Relaxed point defects in BaSr3Al8 (Pmm2)

Each is one defect in a periodic cell, named by the atoms that it adds and removes. Nearby atoms may have rearranged, and its site needn't be the most stable one. Unless it was free, the lattice is the bulk crystal's, which may come from another functional.

One interstitial H atom (Al8BaHSr3), relaxed in r2SCAN with the lattice free:
13
Lattice="-4.7365 0 0 -4.7365 0.0032 -8.1861 -4.7365 -8.0601 0.0032" pbc="T T T"
Sr -7.033 -4.074 -7.856
Al -9.401 -6.618 -6.919
Al -9.401 -1.458 -6.924
H -7.033 -3.595 -5.583
Al -7.033 -6.502 -5.493
Al -7.033 -1.797 -5.513
Sr -9.401 -4.036 -4.611
Ba -4.665 -0.048 -3.72
Al -7.033 -5.504 -2.8
Al -7.033 -2.618 -2.749
Al -4.665 -5.487 -1.364
Al -4.665 -2.614 -1.327
Sr -2.296 -0.032 -0.392
